Relaxed structures: Si0.75Ge0.25/Si on Si0.90625Ge0.09375(110)

Each layer is strained to the substrate's lattice, and an alloy is one quasirandom cell.

Bulk Si0.75Ge0.25, strained in its (110) plane (8 Ge and 24 Si atoms), relaxed in r2SCAN+rVV10:
32
Lattice="7.7103 0 0 0 10.904 0 0 0 7.7687" pbc="T T T"
Si 0.008 0.009 0.974
Ge 1.919 4.038 0.974
Si 5.789 4.069 1.002
Ge 3.871 5.454 0.997
Ge 7.692 5.482 0.975
Si 1.925 9.538 0.981
Si 5.786 9.564 0.955
Si 3.849 10.887 0.994
Si 3.859 1.344 2.917
Si 7.707 1.35 2.921
Si 1.927 2.687 2.941
Si 5.784 2.709 2.917
Si 0.024 6.841 2.917
Si 3.831 6.821 2.941
Si 1.927 8.19 2.917
Ge 5.783 8.195 2.921
Si 5.766 4.089 4.823
Si 3.848 5.433 4.831
Si 1.921 9.543 4.846
Si 3.854 10.881 4.832
Si 0.003 0.003 4.852
Si 1.943 4.062 4.851
Ge 0.006 5.462 4.851
Si 5.79 9.568 4.873
Si 0.023 1.338 6.79
Ge 3.831 1.33 6.794
Si 1.907 2.713 6.768
Ge 5.804 2.738 6.794
Ge 3.858 6.836 6.769
Si 7.708 6.858 6.793
Si 1.908 8.214 6.795
Si 5.803 8.22 6.792

A superlattice of the two layers (16 Ge and 112 Si atoms), relaxed in r2SCAN:
128
Lattice="7.7103 0 0 0 10.904 0 0 0 30.8678" pbc="T T T"
Si 0.004 0.003 0.982
Si 3.851 0.007 0.97
Ge 1.929 4.032 0.978
Si 5.782 4.044 0.982
Ge 3.877 5.466 0.973
Ge 7.688 5.462 0.967
Si 1.931 9.544 0.981
Si 5.78 9.564 0.953
Si 3.859 1.34 2.916
Si 7.707 1.348 2.924
Si 1.93 2.684 2.947
Si 5.781 2.707 2.915
Si 0.023 6.839 2.904
Si 3.832 6.817 2.935
Si 1.93 8.191 2.913
Ge 5.781 8.197 2.92
Si 5.766 4.089 4.818
Si 3.847 5.432 4.828
Ge 0.007 5.465 4.846
Si 1.919 9.538 4.846
Si 3.852 10.875 4.829
Si 0.004 0.002 4.854
Si 1.942 4.061 4.853
Si 5.792 9.566 4.875
Si 0.023 1.336 6.79
Ge 3.829 1.327 6.79
Si 1.906 2.712 6.771
Ge 5.804 2.738 6.789
Ge 3.858 6.835 6.767
Si 7.707 6.857 6.794
Si 1.907 8.213 6.794
Si 5.803 8.22 6.793
Si 0.007 0.007 8.742
Ge 1.919 4.035 8.749
Ge 7.691 5.483 8.748
Si 1.924 9.537 8.747
Si 5.787 9.563 8.725
Si 5.789 4.066 8.769
Ge 3.872 5.455 8.77
Si 3.848 10.885 8.761
Si 3.859 1.337 10.685
Si 7.706 1.343 10.688
Si 1.926 2.679 10.715
Si 5.783 2.703 10.681
Si 0.023 6.845 10.692
Si 3.83 6.825 10.714
Si 1.926 8.194 10.684
Ge 5.783 8.202 10.697
Si 0.006 0.007 12.625
Si 1.943 4.057 12.621
Si 5.765 4.087 12.581
Si 3.846 5.431 12.599
Ge 0.007 5.459 12.624
Si 1.92 9.54 12.615
Si 3.85 10.883 12.607
Si 5.79 9.567 12.657
Ge 3.826 1.34 14.567
Si 0.026 1.352 14.556
Si 1.907 2.746 14.568
Ge 5.803 2.748 14.556
Si 0.001 6.835 14.586
Ge 3.855 6.811 14.557
Si 1.908 8.202 14.556
Si 5.803 8.201 14.568
Si 0.004 0.004 16.488
Si 1.919 4.096 16.494
Si 5.79 4.115 16.517
Si 3.851 5.441 16.517
Si 0.003 5.471 16.503
Si 1.921 9.537 16.496
Si 5.79 9.543 16.497
Si 3.852 10.877 16.521
Si 0.001 1.366 18.408
Si 3.855 1.368 18.413
Si 1.925 2.724 18.407
Si 5.786 2.725 18.414
Si 0.001 6.821 18.425
Si 3.854 6.821 18.418
Si 1.925 8.176 18.415
Si 5.785 8.176 18.413
Si 0 -0.001 20.325
Si 3.856 0.003 20.331
Si 1.929 4.091 20.325
Si 5.782 4.09 20.332
Si 0 5.447 20.332
Si 3.856 5.451 20.331
Si 1.929 9.548 20.328
Si 5.782 9.546 20.326
Si 0 1.365 22.244
Si 3.856 1.366 22.248
Si 1.928 2.724 22.241
Si 5.783 2.724 22.249
Si 0 6.819 22.243
Si 3.855 6.819 22.245
Si 1.928 8.179 22.244
Si 5.783 8.178 22.242
Si 0.001 0 24.163
Si 3.855 0 24.164
Si 1.928 4.092 24.155
Si 5.783 4.093 24.163
Si 0.001 5.451 24.156
Si 3.855 5.45 24.158
Si 1.928 9.544 24.164
Si 5.783 9.544 24.159
Si 0.001 1.37 26.079
Si 3.855 1.371 26.078
Si 1.928 2.73 26.074
Si 5.783 2.729 26.083
Si 0.001 6.815 26.071
Si 3.855 6.814 26.074
Si 1.928 8.174 26.079
Si 5.783 8.171 26.071
Si 1.928 4.094 27.992
Si 5.784 4.093 28.004
Si -0.001 5.453 27.99
Si 3.856 5.453 27.993
Si 1.928 9.546 27.993
Si 5.783 9.545 27.978
Si 3.858 10.899 27.986
Si 7.708 10.899 27.989
Si 7.708 1.349 29.913
Si 3.858 1.353 29.906
Si 1.927 2.69 29.879
Si 5.784 2.713 29.915
Si 3.859 6.842 29.89
Si 7.707 6.841 29.885
Si 1.928 8.19 29.917
Si 5.783 8.198 29.901
